Relaxed structures: amorphous Hf58Lu42 oxynitride with 50% N

A learned potential made each cell by melting and quenching, and DFT then relaxed it at 0 K.

A cell of the glass, with its volume free (Hf23Lu17N29O28), relaxed in r2SCAN+rVV10:
97
Lattice="11.0442 0 0 0 11.0442 0 0 0 11.0442" pbc="T T T"
N 8.561 7.388 0.032
Hf 9.619 1.459 0.142
N 3.889 7.244 0.21
Hf 10.989 4.136 0.323
O 6.443 4.818 0.319
Lu 4.045 5.112 0.325
Lu 6.546 2.454 0.434
Lu 7.932 9.589 0.572
O 1.929 0.138 0.706
Lu 2.196 2.25 0.668
O 4.365 2.82 0.887
N 1.875 4.474 0.915
N 7.837 0.842 1.132
O 5.957 9.197 1.292
Lu 0.856 9.379 1.288
N 9.219 4.991 1.461
N 10.649 2.304 1.684
O 9.701 9.19 1.837
Hf 9.478 7.073 2.044
Hf 4.561 8.01 2.016
N 0.576 7.045 2.173
Hf 6.698 5.28 2.282
N 4.74 5.776 2.46
N 2.776 8.965 2.55
Hf 1.387 5.271 2.802
N 6.731 3.267 2.858
Hf 4.508 2.729 2.964
Lu 9.13 3.366 2.972
N 2.474 2.049 3.189
N 7.78 6.794 3.16
Lu 7.107 0.662 3.34
Hf 3.042 10.857 3.38
N 4.924 0.813 3.529
Hf 0.457 1.644 3.517
N 0.825 10.594 3.667
O 9.323 1.147 3.845
N 0.143 4.012 3.817
Lu 9.684 9.988 3.835
Hf 1.424 8.077 3.931
O 7.578 9.71 4.046
O 10.348 8.005 4.223
N 4.98 8.016 4.337
N 2.216 6.245 4.41
Hf 4.364 5.97 4.625
N 4.293 3.78 4.692
Hf 6.99 7.772 4.742
O 8.767 3.622 5.163
Lu 6.588 3.663 5.286
N 3.237 10.472 5.329
Hf 2.574 2.915 5.457
N 6.91 1.464 5.561
N 0.604 1.905 5.642
N 6.257 5.837 5.637
Hf 4.987 0.727 5.726
Hf 10.627 4.098 5.798
Lu 9.06 1.355 6.023
O 1.391 8.334 6.094
Lu 1.162 10.745 6.087
O 9.96 10.27 6.229
Lu 10.09 7.966 6.319
Lu 4.188 8.69 6.305
O 10.744 5.968 6.447
O 8.002 7.957 6.528
Hf 1.823 6.274 6.728
N 3.812 6.442 6.66
O 1.617 4.162 6.771
N 3.649 1.926 6.852
O 5.583 10.259 6.878
O 9.891 3.088 7.462
O 6.015 3.617 7.468
Hf 5.484 5.752 7.638
N 0.683 0.141 8.235
O 8.622 0.937 8.2
Lu 0.867 2.367 8.207
Lu 7.921 3.023 8.383
N 5.429 7.767 8.458
O 10.017 8.336 8.482
Hf 4.412 2.719 8.593
Lu 7.647 7.732 8.646
Hf 9.797 10.436 8.579
O 7.534 5.509 8.713
N 1.8 6.685 8.715
Lu 5.795 10.439 8.915
O 3.7 9.925 9.133
O 4.29 4.64 9.162
O 5.891 1.622 9.447
O 7.732 9.735 9.426
Hf 3.414 7.85 9.481
O 2.818 1.808 9.573
Hf 0.215 7.3 9.689
Hf 1.996 10.747 9.757
O 10.351 5.454 9.959
N 0.21 2.533 10.217
N 1.421 8.838 10.307
O 8.403 3.083 10.441
Hf 8.331 5.446 10.631
O 10.1 10.654 10.569

A cell of the glass, with its volume free (Hf23Lu17N29O28), relaxed in r2SCAN+rVV10:
97
Lattice="11.0594 0 0 0 11.0594 0 0 0 11.0594" pbc="T T T"
O 7.162 9.355 0.343
Hf 8.831 3.622 0.418
N 0.747 8.333 0.46
O 8.066 1.809 0.712
O 3.141 0.935 0.789
O 2.787 5.384 0.774
Lu 2.92 7.531 0.793
Hf 6.281 7.722 0.986
N 10.263 5.141 1.116
Lu 8.539 10.936 1.358
O 7.299 4.204 1.642
Lu 6.109 2.373 1.678
O 1.471 3.211 1.712
Lu 4.348 10.425 1.72
N 10.991 10.975 1.792
O 6.296 0.19 2.022
N 4.7 8.28 1.967
Hf 1.514 1.213 2.091
Hf 0.813 9.132 2.293
O 7.365 6.963 2.471
O 2.206 7.406 2.836
O 2.436 10.25 2.791
Lu 2.911 4.841 2.902
O 4.667 3.492 2.992
Hf 10.288 4.705 3.128
Lu 6.481 5.085 3.363
N 8.537 10.355 3.54
O 10.182 2.79 3.584
O 6.956 2.129 3.754
N 10.739 8.412 3.846
Lu 8.51 8.176 3.86
O 4.518 0.212 3.977
N 1.489 1.268 4.133
N 0.969 5.152 4.1
Lu 4.31 8.056 4.062
Hf 6.639 10.92 4.117
O 4.448 5.993 4.165
N 8.594 4.882 4.289
Lu 10.551 10.891 4.373
Hf 1.106 7.205 4.679
N 6.277 8.93 4.797
Hf 8.572 2.608 4.879
Lu 4.955 2.464 4.951
Hf 2.699 10.904 4.963
Lu 1.132 3.191 5.219
N 2.578 8.696 5.318
O 6.162 4.276 5.401
N 9.829 1.147 5.836
N 3.158 3.788 5.95
O 8.672 7.377 5.863
N 6.653 0.83 6
Hf 7.925 5.233 6.199
O 3.621 1.102 6.337
O 1.079 10.634 6.373
Lu 4.611 5.423 6.468
Hf 6.972 8.367 6.607
N 0.587 7 6.684
N 8.38 3.306 6.834
Hf 8.349 0.566 7.142
N 6.444 6.466 7.122
Hf 1.827 8.713 7.331
N 0.619 3.151 7.372
N 8.63 9.548 7.46
Lu 5.193 11.018 7.456
Hf 0.28 1.125 7.595
Hf 9.89 7.665 7.651
Hf 3.308 2.873 7.82
O 9.178 5.665 7.789
Hf 1.505 5.485 8.026
O 3.387 9.85 8.112
N 4.986 4 8.214
N 3.048 6.935 8.162
N 6.007 9.079 8.31
Hf 9.72 3.701 8.433
O 9.62 1.514 8.485
N 0.179 8.847 8.663
O 7.038 0.482 8.842
O 4.396 1.344 8.89
Lu 7.136 6.019 9.136
Hf 4.381 8.21 9.144
Lu 6.398 2.603 9.196
N 1.26 0.485 9.378
N 2.371 3.973 9.355
Hf 7.723 9.639 9.412
N 0.214 5.667 9.502
O 8.588 7.603 9.562
N 8.019 4.093 9.726
Hf 3.135 0.164 9.94
Lu 4.227 4.748 10.246
Hf 0.201 10.008 10.28
O 10.539 3.062 10.381
N 5.38 6.746 10.435
O 9.346 10.368 10.445
N 3.627 9.388 10.717
O 5.31 3.083 10.917
Lu 10.27 6.904 10.878
Hf 1 4.211 10.955
